Relaxed crystal structures

KCu2IBr2 (P-4m2), relaxed in r2SCAN:
{"group": "P-4m2", "cell": {"a": 4.114, "c": 9.653}, "sites": [["K", "1a", 0, 0, 0], ["Cu", "2g", 0, 0.5, 0.3399], ["I", "1d", 0, 0, 0.5], ["Br", "2f", 0.5, 0.5, 0.1941]]}

CsCuBr2 (I-42d), relaxed in r2SCAN:
{"group": "I-42d", "cell": {"a": 7.893, "c": 8.303}, "sites": [["Cu", "4a", 0, 0, 0], ["Cs", "4b", 0, 0, 0.5], ["Br", "8d", 0.1354, 0.25, 0.125]]}

CsCuI2 (I-42d), relaxed in r2SCAN:
{"group": "I-42d", "cell": {"a": 8.402, "c": 8.95}, "sites": [["Cu", "4a", 0, 0, 0], ["Cs", "4b", 0, 0, 0.5], ["I", "8d", 0.1371, 0.25, 0.125]]}

RbCuI2 (I-4m2), relaxed in r2SCAN:
{"group": "I-4m2", "cell": {"a": 4.407, "c": 14.334}, "sites": [["Rb", "2a", 0, 0, 0], ["Cu", "2c", 0, 0.5, 0.25], ["I", "4e", 0, 0, 0.3517]]}

CsCuI2 (I-4m2), relaxed in r2SCAN:
{"group": "I-4m2", "cell": {"a": 4.512, "c": 14.569}, "sites": [["Cs", "2a", 0, 0, 0], ["Cu", "2c", 0, 0.5, 0.25], ["I", "4e", 0, 0, 0.3462]]}

NaCuI2 (I-42d), relaxed in r2SCAN:
{"group": "I-42d", "cell": {"a": 6.819, "c": 11.891}, "sites": [["Cu", "4a", 0, 0, 0], ["Na", "4b", 0, 0, 0.5], ["I", "8d", 0.1951, 0.25, 0.125]]}
